Relaxed structures from a DFT study of interstitial C near the interface of SiO2 on the polar faces of 4H-SiC

They can include metastable forms and reference structures, such as a clean host or a free molecule. Learned potentials proposed many of the starting structures, and made any amorphous part.

A periodic cell (C92H8O63Si120, charge -1, net moment 1 μB), relaxed in HSE06:
283
Lattice="11.0972 0 0 -0.4268 11.089 0 -0.8096 0.6209 25.9901" pbc="T T T"
Si 0.627 3.637 0.326
C 1.926 2.292 0.418
C 4.036 4.644 0.548
C 4.911 1.631 0.658
C 9.952 3.035 0.653
C 6.132 6.854 0.735
C 3.14 7.607 0.678
C 8.252 9.027 0.719
C 2.296 10.543 0.748
C 10.826 0.109 0.751
C 7.916 1.023 0.788
C 7.012 3.885 0.824
C 9.194 6.037 0.8
C 0.166 8.257 0.842
C 5.283 9.808 0.799
Si 3.528 2.922 1.235
C 1.022 5.24 1.217
Si 1.441 0.694 1.311
Si 5.715 5.122 1.338
Si 2.763 5.852 1.312
Si 7.852 7.305 1.345
Si 7.009 10.319 1.308
Si 6.559 2.172 1.392
Si 8.743 4.306 1.389
Si 4.854 8.082 1.359
Si 1.874 8.812 1.371
Si 9.969 9.496 1.383
Si 4.011 11.046 1.364
Si 9.632 1.391 1.468
Si -0.237 6.549 1.513
C 1.254 4.121 2.171
C 1.464 0.728 3.215
C 3.641 2.882 3.176
C 5.719 5.131 3.235
C 2.823 5.933 3.242
C 7.875 7.337 3.24
C 4.888 8.103 3.245
C 7.029 10.332 3.215
C 4.024 11.046 3.249
C 9.603 1.429 3.314
C 6.589 2.168 3.271
C 8.717 4.382 3.271
C 1.894 8.837 3.256
C 9.989 9.557 3.266
C 0.55 3.716 3.397
C -0.251 6.624 3.364
Si 2.382 4.161 3.759
Si 6.596 8.596 3.845
Si 6.159 0.447 3.872
Si 3.182 1.203 3.854
Si 0.213 1.957 3.9
Si 8.297 2.66 3.894
Si 5.305 3.398 3.863
Si 7.428 5.613 3.862
Si 4.476 6.387 3.889
Si 1.498 7.101 3.892
Si 9.569 7.847 3.915
Si 3.603 9.327 3.877
Si 0.611 10.077 3.864
Si 8.725 10.794 3.892
Si 10.386 4.91 3.962
C 2.366 4.162 5.748
C 6.593 8.595 5.75
C 6.164 0.441 5.767
C 3.18 1.199 5.765
C 0.201 1.937 5.787
C 8.297 2.662 5.781
C 5.314 3.408 5.765
C 10.422 4.894 5.828
C 7.444 5.624 5.762
C 4.474 6.381 5.779
C 1.49 7.106 5.784
C 9.575 7.852 5.798
C 3.607 9.329 5.776
C 0.619 10.07 5.771
C 8.723 10.795 5.78
Si 1.478 0.707 6.399
Si 9.585 1.433 6.383
Si 6.585 2.164 6.382
Si 3.609 2.927 6.391
Si 0.656 3.671 6.369
Si 8.72 4.39 6.397
Si 5.735 5.137 6.38
Si 2.77 5.868 6.393
Si -0.223 6.619 6.393
Si 7.862 7.357 6.375
Si 4.891 8.101 6.39
Si 1.903 8.832 6.394
Si 10.008 9.573 6.4
Si 7.017 10.309 6.396
Si 4.031 11.055 6.394
C 1.479 0.701 8.296
C 9.581 1.421 8.261
C 6.584 2.151 8.27
C 3.618 2.909 8.299
C 0.648 3.658 8.262
C 8.726 4.382 8.275
C 5.73 5.136 8.264
C 2.763 5.873 8.298
C -0.213 6.615 8.269
C 7.861 7.359 8.253
C 4.89 8.097 8.285
C 1.906 8.831 8.29
C 10.014 9.569 8.29
C 7.018 10.309 8.294
C 4.035 11.049 8.296
Si 6.991 3.88 8.85
Si 9.163 6.142 8.835
Si 7.88 0.946 8.917
Si 4.885 1.678 8.945
Si 1.912 2.431 8.926
Si 10.046 3.134 8.851
Si 4.034 4.633 8.924
Si 1.056 5.374 8.915
Si 6.164 6.858 8.898
Si 3.189 7.596 8.922
Si 0.199 8.333 8.908
Si 8.299 9.074 8.905
Si 5.311 9.815 8.928
Si 2.332 10.554 8.918
Si -0.661 11.298 8.911
C 10.057 3.115 10.716
C 6.984 3.867 10.7
C 9.164 6.143 10.683
C 7.883 0.946 10.832
C 1.911 2.433 10.837
C 4.041 4.631 10.834
C 1.055 5.365 10.827
C 6.167 6.853 10.796
C 3.195 7.594 10.83
C 0.196 8.321 10.8
C 8.299 9.068 10.802
C 5.313 9.81 10.834
C 2.329 10.55 10.81
C -0.665 11.299 10.806
C 4.884 1.672 10.876
Si 8.735 4.375 11.095
Si 1.475 0.7 11.412
Si 5.773 5.114 11.393
Si -0.254 6.583 11.398
Si 7.885 7.321 11.39
Si 1.9 8.824 11.421
Si 10.016 9.567 11.397
Si 7.025 10.302 11.441
Si 9.591 1.448 11.458
Si 6.609 2.184 11.456
Si 3.604 2.922 11.503
Si 0.607 3.643 11.459
Si 2.768 5.867 11.455
Si 4.904 8.084 11.467
Si 4.024 11.021 11.482
C 8.744 4.354 12.82
C 1.479 0.695 13.272
C 5.823 5.098 13.274
C -0.28 6.548 13.299
C 7.905 7.286 13.285
C 1.883 8.815 13.297
C 10.019 9.576 13.268
C 7.026 10.296 13.33
C 9.587 1.469 13.44
C 6.626 2.192 13.391
C 0.568 3.643 13.416
C 2.79 5.878 13.362
C 4.924 8.074 13.409
C 4.021 10.998 13.406
C 3.587 2.937 13.468
Si 10.198 4.809 13.846
Si 7.644 5.453 13.792
Si 9.601 7.83 13.842
Si 8.361 2.898 13.879
Si 4.562 6.316 13.922
Si 1.425 7.089 13.894
Si 0.621 10.062 13.884
Si 8.733 10.79 13.935
Si 6.173 0.441 13.961
Si 3.163 1.162 13.97
Si 0.229 1.889 14
Si 5.353 3.43 13.962
Si 2.254 4.212 14.036
Si 6.67 8.542 13.96
Si 3.56 9.233 14.035
C 8.725 4.425 15.136
H 1.263 7.16 15.341
O 9.548 7.952 15.473
O 0.669 10.221 15.53
O 6.064 0.423 15.577
O 2.951 1.034 15.602
O 5.519 3.643 15.594
O 4.808 6.18 15.552
O 6.999 8.568 15.591
O 8.739 10.517 15.567
O 0.432 1.666 15.662
O 2.009 4.492 15.653
O 3.336 8.957 15.655
Si 8.494 9.005 16.126
Si 1.527 0.545 16.227
H 8.707 4.466 16.221
Si 5.199 4.932 16.517
Si 6.232 0.721 17.137
H 10.406 1.752 17.076
Si 2.415 5.148 17.082
O 2.448 6.761 17.073
Si 3.086 8.252 17.107
O 7.46 1.748 17.304
O 3.895 4.595 17.404
O 4.902 1.428 17.739
O 6.286 5.286 17.652
O 8.759 8.923 17.693
O 4.54 8.179 17.794
O 1.205 11.472 17.829
O 10.023 1.508 17.928
O 6.089 10.381 17.854
O 2.09 9.092 18.066
O 1.52 4.598 18.305
Si 8.613 2.111 18.373
O 8.711 3.733 18.5
Si 5.59 9.053 18.639
O 8.952 6.437 18.681
Si 8.4 7.946 18.924
Si 1.478 10.302 18.949
O 6.789 8.049 19.041
Si 4.576 2.199 19.129
O 3.022 2.607 19.232
Si 5.899 5.02 19.244
O 5.517 3.462 19.382
Si 8.712 5.032 19.469
Si 1.913 3.704 19.613
H 4.849 5.905 19.735
O 0.096 9.961 19.703
O 8.182 1.384 19.753
O 4.874 9.552 19.982
O 0.56 2.958 20.089
O 7.243 5.203 20.127
O 2.523 10.658 20.152
O 4.97 1.155 20.284
O 9.075 8.519 20.256
O 9.816 4.79 20.611
Si 4.066 10.757 20.669
O 2.456 4.648 20.839
Si -0.992 9.607 20.849
Si -0.471 3.517 21.215
Si 8.688 1.094 21.256
O 9.244 10.895 21.308
O 9.588 2.382 21.661
O 0.999 6.613 21.787
O -0.269 8.913 22.123
O 7.362 0.891 22.178
Si 1.664 5.181 22.165
O 4.518 10.662 22.217
O 0.479 4.083 22.398
Si 0.109 7.501 22.809
Si 5.63 11.519 23.052
O 9.843 6.669 23.151
O 2.531 5.455 23.499
O 5.254 1.607 23.77
O 8.325 4.385 24.01
O 1.035 7.716 24.138
O 2.741 1.413 24.306
O 9.51 1.98 24.275
O 4.051 3.668 24.266
Si 9.378 5.638 24.315
O 5.046 5.967 24.347
O 3.855 8.128 24.319
O 6.638 8.216 24.34
O 2.174 9.962 24.294
O 6.151 10.63 24.28
O -0.042 11.374 24.32
O 8.7 10.33 24.359
Si 3.646 5.152 24.649
Si 4.109 2.162 24.761
O -0.384 4.848 24.774
Si 2.335 8.448 24.814
Si 5.263 7.49 24.866
Si 7.29 9.654 24.86
Si 1.464 11.264 24.891
Si 9.567 11.64 24.883
Si 8.517 3.07 24.984
O 7.233 2.085 25.378
H 1.371 2.582 25.396
O 8.675 6.667 25.372
H 6.212 4.503 25.72
H -0.666 8.81 25.739
H 4.452 10.43 25.695

A periodic cell (C92H8O63Si120, charge -2), relaxed in HSE06:
283
Lattice="11.0972 0 0 -0.4268 11.089 0 -0.8096 0.6209 25.9901" pbc="T T T"
C 1.951 2.247 0.335
Si 0.661 3.606 0.408
C 4.031 4.652 0.554
C 4.912 1.633 0.658
C 9.936 3.026 0.66
C 6.133 6.854 0.743
C 3.148 7.613 0.686
C 8.249 9.028 0.725
C 2.3 10.536 0.747
C 10.822 0.112 0.753
C 7.911 1.017 0.795
C 7.013 3.889 0.834
C 9.199 6.038 0.811
C 0.161 8.272 0.843
C 5.284 9.808 0.806
Si 3.484 2.933 1.227
C 1.029 5.3 1.172
Si 1.446 0.702 1.29
Si 5.708 5.12 1.341
Si 2.733 5.856 1.323
Si 7.856 7.3 1.348
Si 7.006 10.32 1.313
Si 6.555 2.174 1.392
Si 8.753 4.303 1.396
Si 4.852 8.082 1.363
Si 1.874 8.811 1.369
Si 9.969 9.502 1.384
Si 4.01 11.051 1.361
Si 9.625 1.395 1.472
Si -0.214 6.552 1.506
C 1.225 4.036 2.086
C 1.457 0.741 3.206
C 3.63 2.889 3.174
C 5.718 5.133 3.241
C 7.871 7.339 3.246
C 7.023 10.332 3.222
C 9.594 1.426 3.319
C 6.584 2.172 3.275
C 8.725 4.385 3.281
C 2.818 5.936 3.252
C 4.884 8.103 3.251
C 1.889 8.843 3.257
C 9.984 9.562 3.27
C 4.019 11.051 3.251
C 0.567 3.725 3.429
C -0.256 6.633 3.368
Si 2.339 4.172 3.713
Si 3.174 1.215 3.847
Si 6.591 8.595 3.845
Si 6.153 0.452 3.87
Si 0.202 1.978 3.892
Si 8.296 2.664 3.892
Si 5.292 3.4 3.858
Si 7.431 5.611 3.861
Si 4.468 6.383 3.889
Si 1.494 7.101 3.885
Si 9.568 7.848 3.913
Si 3.598 9.33 3.873
Si 0.608 10.087 3.855
Si 8.721 10.797 3.891
Si 10.41 4.911 3.96
C 6.162 0.444 5.769
C 3.178 1.204 5.766
C 0.199 1.938 5.79
C 8.296 2.664 5.785
C 5.314 3.41 5.767
C 2.377 4.165 5.76
C 10.421 4.898 5.835
C 7.443 5.626 5.766
C 4.475 6.385 5.785
C 1.489 7.108 5.786
C 9.573 7.856 5.802
C 6.591 8.597 5.754
C 3.605 9.333 5.777
C 0.618 10.075 5.769
C 8.721 10.798 5.784
Si 1.476 0.712 6.392
Si 9.586 1.437 6.378
Si 6.584 2.168 6.377
Si 3.606 2.935 6.387
Si 0.665 3.677 6.356
Si 8.723 4.393 6.393
Si 5.733 5.139 6.376
Si 2.77 5.864 6.388
Si -0.224 6.621 6.389
Si 7.861 7.359 6.371
Si 4.888 8.103 6.387
Si 1.901 8.833 6.388
Si 10.008 9.577 6.395
Si 7.015 10.312 6.393
Si 4.027 11.059 6.389
C 1.479 0.704 8.298
C 9.58 1.423 8.264
C 6.583 2.153 8.272
C 3.619 2.909 8.304
C 0.648 3.659 8.263
C 8.725 4.384 8.279
C 5.729 5.138 8.267
C 2.762 5.878 8.303
C -0.214 6.619 8.272
C 7.86 7.361 8.255
C 4.889 8.1 8.287
C 1.905 8.834 8.291
C 10.013 9.572 8.291
C 7.017 10.311 8.296
C 4.034 11.051 8.297
Si 10.048 3.137 8.847
Si 6.99 3.882 8.847
Si 9.163 6.143 8.832
Si 7.879 0.949 8.914
Si 4.884 1.68 8.942
Si 1.912 2.434 8.921
Si 4.032 4.635 8.92
Si 1.056 5.375 8.91
Si 6.163 6.859 8.895
Si 3.187 7.598 8.919
Si 0.199 8.335 8.905
Si 8.299 9.076 8.901
Si 5.31 9.817 8.924
Si 2.33 10.557 8.915
Si -0.661 11.3 8.907
C 10.057 3.117 10.717
C 6.984 3.869 10.701
C 9.163 6.145 10.684
C 7.883 0.947 10.833
C 1.911 2.434 10.839
C 4.04 4.633 10.835
C 1.054 5.367 10.829
C 6.167 6.855 10.796
C 3.195 7.596 10.832
C 0.196 8.323 10.801
C 8.299 9.07 10.802
C 5.313 9.812 10.835
C 2.329 10.552 10.811
C -0.665 11.301 10.807
C 4.885 1.673 10.88
Si 8.735 4.376 11.091
Si 1.475 0.701 11.409
Si 5.772 5.115 11.39
Si -0.255 6.585 11.394
Si 7.884 7.323 11.386
Si 1.9 8.826 11.419
Si 10.016 9.569 11.394
Si 7.025 10.304 11.438
Si 9.591 1.45 11.454
Si 6.609 2.185 11.454
Si 3.604 2.923 11.5
Si 0.607 3.645 11.456
Si 2.767 5.869 11.451
Si 4.903 8.086 11.463
Si 4.023 11.023 11.48
C 8.744 4.356 12.818
C 1.479 0.697 13.273
C 5.822 5.1 13.274
C -0.28 6.55 13.298
C 7.905 7.287 13.284
C 1.882 8.816 13.299
C 10.019 9.577 13.268
C 7.026 10.297 13.33
C 9.587 1.471 13.441
C 6.626 2.194 13.391
C 0.568 3.644 13.417
C 2.79 5.88 13.362
C 4.924 8.076 13.41
C 4.021 10.999 13.408
C 3.587 2.938 13.47
Si 10.198 4.811 13.844
Si 7.643 5.455 13.79
Si 9.601 7.831 13.84
Si 8.361 2.9 13.877
Si 4.561 6.318 13.92
Si 1.424 7.09 13.892
Si 0.62 10.063 13.883
Si 8.733 10.791 13.934
Si 6.173 0.442 13.96
Si 3.162 1.163 13.971
Si 0.229 1.891 13.998
Si 5.354 3.432 13.961
Si 2.254 4.214 14.034
Si 6.669 8.543 13.957
Si 3.56 9.235 14.034
C 8.725 4.427 15.134
H 1.262 7.161 15.34
O 9.548 7.952 15.472
O 0.668 10.22 15.531
O 6.068 0.424 15.577
O 2.949 1.032 15.604
O 5.521 3.646 15.594
O 4.808 6.183 15.551
O 6.998 8.568 15.591
O 8.738 10.517 15.567
O 0.432 1.666 15.663
O 2.01 4.494 15.653
O 3.337 8.961 15.657
Si 8.493 9.004 16.124
Si 1.525 0.544 16.229
H 8.707 4.466 16.219
Si 5.201 4.935 16.514
Si 6.233 0.722 17.136
H 10.404 1.762 17.066
Si 2.417 5.151 17.081
O 2.451 6.764 17.072
Si 3.088 8.255 17.108
O 7.461 1.748 17.31
O 3.897 4.599 17.403
O 6.288 5.291 17.65
O 4.901 1.431 17.733
O 8.758 8.92 17.691
O 4.541 8.181 17.797
O 1.202 11.466 17.832
O 10.026 1.515 17.919
O 6.087 10.382 17.855
O 2.092 9.091 18.069
O 1.523 4.602 18.303
Si 8.617 2.109 18.378
O 8.708 3.732 18.505
Si 5.59 9.056 18.644
O 8.951 6.436 18.683
Si 8.401 7.946 18.926
O 6.789 8.051 19.042
Si 1.479 10.3 18.956
Si 4.576 2.201 19.124
O 3.024 2.612 19.226
Si 5.902 5.02 19.242
O 5.521 3.462 19.372
Si 8.715 5.031 19.475
Si 1.915 3.71 19.615
H 4.85 5.904 19.733
O 0.103 9.951 19.716
O 8.196 1.373 19.753
O 4.875 9.556 19.985
O 0.561 2.962 20.083
O 7.244 5.204 20.127
O 2.528 10.662 20.152
O 4.974 1.157 20.275
O 9.076 8.519 20.255
O 9.821 4.789 20.612
Si 4.071 10.763 20.678
O 2.462 4.653 20.834
Si -0.986 9.594 20.867
Si -0.463 3.518 21.221
Si 8.698 1.089 21.264
O 9.254 10.89 21.313
O 9.597 2.38 21.653
O 0.995 6.607 21.785
O -0.278 8.889 22.136
O 7.366 0.886 22.17
Si 1.673 5.183 22.171
O 4.523 10.676 22.221
O 0.495 4.075 22.395
Si 0.108 7.477 22.832
Si 5.638 11.531 23.063
O 9.856 6.634 23.176
O 2.545 5.465 23.491
O 5.275 1.637 23.757
O 8.31 4.376 24.015
O 1.044 7.693 24.146
O 2.785 1.364 24.28
O 9.489 1.966 24.265
O 4.024 3.664 24.265
O 3.857 8.127 24.323
O 6.634 8.218 24.343
O 2.149 9.94 24.286
O 6.153 10.632 24.281
O -0.04 11.381 24.319
Si 9.397 5.602 24.355
O 5.045 5.962 24.354
O 8.7 10.325 24.36
Si 3.641 5.151 24.665
Si 4.116 2.16 24.765
O -0.398 4.77 24.798
Si 2.336 8.438 24.829
Si 5.263 7.486 24.877
Si 7.291 9.653 24.869
Si 1.468 11.255 24.891
Si 9.566 11.642 24.888
Si 8.518 3.067 24.996
H 1.426 2.517 25.333
O 7.23 2.072 25.385
O 8.67 6.653 25.38
H 6.219 4.507 25.73
H -0.673 8.824 25.74
H 4.452 10.427 25.703

A periodic cell (C91H8O63Si120), relaxed in r2SCAN:
282
Lattice="11.0972 0 0 -0.4268 11.089 0 -0.8096 0.6209 25.9901" pbc="T T T"
Si 0.561 3.595 0.419
C 1.897 2.297 0.522
C 4.018 4.602 0.546
C 4.906 1.583 0.635
C 9.919 2.966 0.616
C 10.829 0.044 0.716
C 7.896 0.97 0.736
C 6.137 6.817 0.719
C 3.088 7.502 0.695
C 8.252 8.98 0.692
C 2.286 10.493 0.734
C 6.999 3.852 0.795
C 9.201 5.992 0.796
C 0.177 8.145 0.843
C 5.257 9.748 0.773
Si 3.585 2.864 1.2
Si 1.436 0.639 1.298
Si 5.713 5.098 1.323
Si 7.855 7.273 1.341
Si 6.995 10.269 1.269
Si 4.002 10.998 1.346
Si 9.61 1.325 1.418
Si 6.56 2.138 1.357
Si 8.732 4.264 1.358
Si 2.717 5.734 1.401
Si 4.837 8.022 1.352
Si 1.865 8.761 1.37
Si 9.972 9.429 1.363
C 0.937 4.878 1.621
Si -0.23 6.438 1.574
C 3.604 2.93 3.143
C 0.71 3.952 3.12
C 1.465 0.736 3.185
C 6.585 2.169 3.238
C 8.758 4.38 3.243
C 5.736 5.131 3.22
C 7.879 7.337 3.232
C 4.89 8.102 3.235
C 9.991 9.563 3.244
C 7.036 10.336 3.183
C 4.025 11.052 3.228
C 9.612 1.451 3.258
C 2.837 5.922 3.279
C 1.896 8.842 3.252
C -0.257 6.668 3.39
Si 0.236 2.044 3.749
Si 3.181 1.215 3.828
Si 5.305 3.408 3.842
Si 6.602 8.6 3.836
Si 6.165 0.448 3.853
Si 8.301 2.668 3.865
Si 2.392 4.21 3.87
Si 10.44 4.939 3.925
Si 7.453 5.612 3.853
Si 4.504 6.393 3.896
Si 1.498 7.124 3.914
Si 9.562 7.872 3.922
Si 3.606 9.333 3.873
Si 0.606 10.087 3.858
Si 8.739 10.808 3.867
C 6.172 0.45 5.747
C 3.191 1.212 5.738
C 0.219 1.993 5.688
C 5.316 3.416 5.746
C 7.455 5.631 5.75
C 6.601 8.606 5.739
C 8.3 2.674 5.75
C 2.362 4.168 5.764
C 10.444 4.896 5.792
C 4.486 6.39 5.78
C 1.498 7.121 5.791
C 9.577 7.867 5.797
C 3.613 9.339 5.768
C 0.621 10.087 5.758
C 8.734 10.813 5.754
Si 9.599 1.457 6.342
Si 1.481 0.736 6.359
Si 6.592 2.172 6.37
Si 3.622 2.927 6.395
Si 0.651 3.683 6.379
Si 8.733 4.397 6.38
Si 5.747 5.144 6.38
Si 2.781 5.892 6.408
Si -0.219 6.63 6.391
Si 7.867 7.368 6.377
Si 4.9 8.114 6.394
Si 1.909 8.853 6.399
Si 10.012 9.59 6.399
Si 7.027 10.322 6.387
Si 4.04 11.065 6.386
C 9.597 1.44 8.23
C 1.48 0.725 8.266
C 6.592 2.166 8.257
C 3.624 2.923 8.293
C 0.652 3.67 8.259
C 8.736 4.395 8.257
C 5.739 5.146 8.26
C 2.769 5.885 8.3
C -0.21 6.625 8.263
C 7.865 7.37 8.251
C 4.896 8.111 8.283
C 1.91 8.847 8.287
C 10.018 9.585 8.283
C 7.026 10.323 8.282
C 4.041 11.064 8.285
Si 9.166 6.152 8.84
Si -0.228 0.226 8.901
Si 7.891 0.96 8.905
Si 4.894 1.691 8.943
Si 1.917 2.444 8.925
Si 10.049 3.148 8.852
Si 7.002 3.893 8.85
Si 4.043 4.646 8.931
Si 1.059 5.388 8.921
Si 6.17 6.87 8.904
Si 3.195 7.613 8.928
Si 0.201 8.347 8.909
Si 8.304 9.088 8.907
Si 5.318 9.83 8.928
Si 2.333 10.574 8.91
C 10.058 3.131 10.716
C 6.992 3.882 10.701
C 9.166 6.154 10.688
C 7.891 0.96 10.823
C 1.915 2.446 10.835
C 4.045 4.645 10.837
C 1.058 5.379 10.83
C 6.171 6.865 10.8
C 3.198 7.608 10.833
C 0.198 8.334 10.799
C 8.302 9.082 10.802
C 5.317 9.824 10.833
C 2.33 10.566 10.803
C -0.66 11.314 10.799
C 4.89 1.687 10.873
Si 8.739 4.388 11.117
Si 1.478 0.714 11.418
Si 5.779 5.126 11.405
Si -0.252 6.598 11.408
Si 7.888 7.335 11.401
Si 1.901 8.84 11.427
Si 10.019 9.582 11.404
Si 7.03 10.317 11.446
Si 9.596 1.462 11.46
Si 6.616 2.197 11.46
Si 3.609 2.934 11.509
Si 0.61 3.657 11.466
Si 2.771 5.881 11.467
Si 4.908 8.098 11.476
Si 4.026 11.035 11.484
C 8.746 4.369 12.841
C 1.482 0.709 13.278
C 5.823 5.11 13.286
C -0.279 6.566 13.31
C 7.907 7.303 13.297
C 1.884 8.83 13.302
C 10.021 9.593 13.275
C 7.029 10.311 13.336
C 9.591 1.483 13.445
C 6.627 2.204 13.396
C 0.572 3.656 13.421
C 2.79 5.891 13.374
C 4.926 8.086 13.419
C 4.022 11.011 13.406
C 3.589 2.948 13.474
Si 7.644 5.47 13.815
Si 8.363 2.909 13.899
Si 10.203 4.825 13.868
Si 4.562 6.329 13.94
Si 1.426 7.106 13.909
Si 9.603 7.848 13.859
Si 0.622 10.076 13.897
Si 8.735 10.808 13.947
Si 6.173 0.453 13.968
Si 3.167 1.175 13.979
Si 0.232 1.904 14.009
Si 5.355 3.44 13.976
Si 6.669 8.558 13.976
Si 3.561 9.247 14.044
Si 2.255 4.223 14.051
C 8.726 4.439 15.167
H 1.262 7.183 15.355
O 9.549 7.977 15.491
O 0.672 10.235 15.544
O 6.047 0.431 15.582
O 2.959 1.047 15.614
O 5.517 3.645 15.609
O 4.802 6.189 15.57
O 6.996 8.59 15.611
O 8.738 10.546 15.581
O 0.436 1.684 15.673
O 2.005 4.494 15.669
O 3.331 8.966 15.662
Si 8.494 9.032 16.148
Si 1.532 0.562 16.243
H 8.706 4.479 16.253
Si 5.196 4.936 16.535
Si 6.228 0.726 17.144
H 10.406 1.75 17.099
Si 2.408 5.145 17.105
O 2.441 6.76 17.095
Si 3.083 8.254 17.115
O 7.447 1.77 17.3
O 3.891 4.591 17.425
O 6.289 5.293 17.667
O 8.765 8.957 17.716
O 4.893 1.415 17.764
O 4.546 8.17 17.785
O 6.107 10.382 17.85
O 1.207 11.498 17.846
O 10.011 1.496 17.946
O 2.093 9.106 18.072
O 1.51 4.585 18.327
Si 8.601 2.117 18.377
O 8.717 3.738 18.515
Si 5.592 9.052 18.627
O 8.956 6.452 18.674
Si 8.399 7.959 18.931
O 6.787 8.044 19.04
Si 1.473 10.315 18.954
Si 4.577 2.197 19.151
O 3.018 2.597 19.258
Si 5.901 5.025 19.26
O 5.522 3.462 19.396
Si 8.714 5.05 19.469
Si 1.9 3.687 19.634
O 0.081 9.974 19.695
O 8.15 1.385 19.753
H 4.845 5.905 19.751
O 4.865 9.555 19.965
O 0.546 2.95 20.136
O 7.249 5.216 20.14
O 2.509 10.665 20.17
O 4.972 1.158 20.318
O 9.06 8.53 20.277
O 9.828 4.828 20.612
Si 4.06 10.751 20.669
Si 10.094 9.629 20.846
O 2.44 4.627 20.87
Si -0.5 3.541 21.235
Si 8.667 1.109 21.255
O 9.246 10.926 21.32
O 9.534 2.421 21.668
O 1.006 6.635 21.768
O -0.273 8.94 22.125
O 7.352 0.886 22.196
Si 1.637 5.191 22.171
O 4.511 10.62 22.221
O 0.424 4.122 22.447
Si 0.105 7.52 22.782
Si 5.617 11.487 23.048
O 9.858 6.659 23.137
O 2.5 5.473 23.513
O 5.219 1.571 23.761
O 8.458 4.357 23.979
O 1.002 7.712 24.136
O 9.547 1.93 24.249
O 2.683 1.402 24.313
O 3.994 3.639 24.251
Si 9.425 5.663 24.33
O 5.05 5.91 24.342
O 3.835 8.054 24.328
O 6.62 8.177 24.299
O 2.225 9.921 24.323
O 8.691 10.271 24.317
O 6.138 10.604 24.289
O -0.042 11.276 24.29
Si 3.625 5.133 24.634
Si 4.073 2.13 24.732
Si 5.263 7.442 24.848
Si 2.319 8.388 24.82
Si 7.279 9.607 24.829
Si 9.569 11.57 24.843
Si 8.537 3.018 24.933
Si 1.459 11.208 24.876
O -0.308 5.037 24.972
O 7.23 2.051 25.306
O 8.64 6.677 25.349
H 1.293 2.679 25.458
H 6.205 4.481 25.691
H -0.652 8.699 25.739
H 4.421 10.376 25.669
